Relaxed surfaces of Ni (Fm-3m)

Miller indices refer to the conventional cell with roughly a = 3.5 Å. A slab's termination, or an adsorbate's site, needn't be the most stable one. Unless it was free, the lattice is the bulk crystal's, which may come from another functional.

A (111) slab (Ni4, net moment 2.8 μB), relaxed in RPBE:
4
Lattice="2.5123 0 0 -1.2562 2.1757 0 0 0 20.1339" pbc="T T F"
Ni 0 0 7.015
Ni 0 1.45 9.042
Ni 1.256 0.725 11.092
Ni 0 0 13.118

A (111) slab with O added as an adsorbate (Ni16O, net moment 11.1 μB), relaxed in RPBE with the first 8 atoms held:
17
Lattice="5.0247 0 0 -2.5123 4.3515 0 0 0 20.1339" pbc="T T F"
Ni 0 0 5.765
Ni 2.512 0 5.765
Ni -1.256 2.176 5.765
Ni 1.256 2.176 5.765
Ni 0 1.45 7.792
Ni 2.512 1.45 7.792
Ni -1.256 3.626 7.792
Ni 1.256 3.626 7.792
Ni 1.254 0.72 9.83
Ni -0.005 2.902 9.83
Ni 2.513 2.901 9.83
Ni 3.767 0.724 9.873
Ni 1.252 2.173 11.82
Ni 2.535 0.013 11.947
Ni 4.996 0.012 11.946
Ni 3.765 2.144 11.946
O -1.259 3.624 13.053

A (111) slab with O added as an adsorbate (Ni16O, net moment 11.1 μB), relaxed in RPBE with the first 8 atoms held:
17
Lattice="5.0247 0 0 -2.5123 4.3515 0 0 0 20.1339" pbc="T T F"
Ni 0 0 5.765
Ni 2.512 0 5.765
Ni -1.256 2.176 5.765
Ni 1.256 2.176 5.765
Ni 0 1.45 7.792
Ni 2.512 1.45 7.792
Ni -1.256 3.626 7.792
Ni 1.256 3.626 7.792
Ni 1.263 0.729 9.844
Ni 3.761 0.729 9.844
Ni 0 2.901 9.813
Ni 2.512 2.893 9.844
Ni 0 0 11.805
Ni 2.512 0.025 11.953
Ni 1.278 2.163 11.953
Ni 3.746 2.163 11.953
O 0 2.901 13.065

A (111) slab with CO added as an adsorbate (CNi16O, net moment 10.8 μB), relaxed in RPBE with the first 8 atoms held:
18
Lattice="5.0247 0 0 -2.5123 4.3515 0 0 0 20.1339" pbc="T T F"
Ni 0 0 5.765
Ni 2.512 0 5.765
Ni -1.256 2.176 5.765
Ni 1.256 2.176 5.765
Ni 0 1.45 7.792
Ni 2.512 1.45 7.792
Ni -1.256 3.626 7.792
Ni 1.256 3.626 7.792
Ni 1.257 0.726 9.827
Ni 3.769 0.726 9.842
Ni 0.001 2.901 9.842
Ni 2.513 2.901 9.842
Ni -1.255 2.177 11.839
Ni 0.002 0.002 11.925
Ni 2.511 0.002 11.925
Ni 1.257 2.174 11.925
C 1.258 0.726 13.259
O 1.257 0.725 14.446

A (111) slab with CO added as an adsorbate (CNi16O, net moment 10.8 μB), relaxed in RPBE with the first 8 atoms held:
18
Lattice="5.0247 0 0 -2.5123 4.3515 0 0 0 20.1339" pbc="T T F"
Ni 0 0 5.765
Ni 2.512 0 5.765
Ni -1.256 2.176 5.765
Ni 1.256 2.176 5.765
Ni 0 1.45 7.792
Ni 2.512 1.45 7.792
Ni -1.256 3.626 7.792
Ni 1.256 3.626 7.792
Ni 1.255 0.726 9.828
Ni 3.768 0.726 9.828
Ni -0.001 2.901 9.828
Ni 2.511 2.901 9.859
Ni -0.001 4.351 11.834
Ni -0.002 0.006 11.924
Ni -1.253 2.173 11.923
Ni 1.25 2.173 11.924
C 0.003 1.448 13.264
O 0 1.45 14.452
